Crystal record: FrCsMnF5 (Pmmm)

This crystal was built from FrRbMnF5 (Pmmm; itself a constructed crystal) by replacing Rb by Cs.

Method
HSE06: hybrid DFT, gave the structure
r2SCAN: meta-GGA DFT, relaxed for itself
r2SCAN+rVV10: meta-GGA DFT, relaxed for itself

Computing times, on virtual CPUs of a shared AMD EPYC server
Method | k-points | One run
HSE06 | 2×2×2 | 53 s on 2 CPUs
r2SCAN | 4×4×4 | 60 s on 2 CPUs
r2SCAN+rVV10 | 4×4×4 | 38 s on 2 CPUs
One run is the wall time to compute the 16-atom cell from scratch, at fixed geometry with those k-points, plus any analysis of its bands, orbitals and charges, which differs between methods. Semilocal runs correct the energies, forces and stresses of HSE06 for a coarse k-mesh, and a single run's time leaves them out.

The formation energy's elemental references include antiferromagnetic fcc Mn. The HSE06 k-mesh is coarse, which can put its gap about 0.05 eV off. Bulk FrCsMnF5 was computed with one antiparallel order, which can lower its symmetry. At its relaxed geometry under PBEsol, the parallel order ends about 80 meV per magnetic atom higher, and no other order was tried.

Properties
Property | Method and value
Band gap (eV) | HSE06 gives 4.21, r2SCAN gives 1.76, r2SCAN+rVV10 gives 1.75
Formation energy (eV/atom) | HSE06 gives −2.879, r2SCAN gives −3.024, r2SCAN+rVV10 gives −3.062
Volume per atom (Å³) | HSE06 gives 23.00, r2SCAN gives 22.25, r2SCAN+rVV10 gives 21.55
Bulk modulus (GPa) | HSE06 gives 21, r2SCAN gives 24

In HSE06 the gap is nearly direct.

Stability
At 0 K, PBEsol in a DFT program finds no imaginary vibration at the zone centre.

Structure
The crystal is orthorhombic (Pmmm). Its 16-atom cell in extended XYZ format, in Å:
16
Lattice="-4.2889 -6.4581 0 -4.2889 6.4581 0 -4.2889 0 -6.6416" pbc="T T T"
F -4.289 0 -3.321
F -6.433 -5.143 -4.633
F -6.433 -1.315 -2.009
F -6.433 -1.315 -4.633
F -6.433 -5.143 -2.009
F -8.578 0 -3.321
F -6.433 1.315 -4.633
F -6.433 5.143 -2.009
F -6.433 5.143 -4.633
F -6.433 1.315 -2.009
Mn -2.144 0 -3.321
Mn -6.433 0 -3.321
Cs -4.289 3.229 -3.321
Cs -4.289 -3.229 -3.321
Fr 0 0 0
Fr -4.289 0 0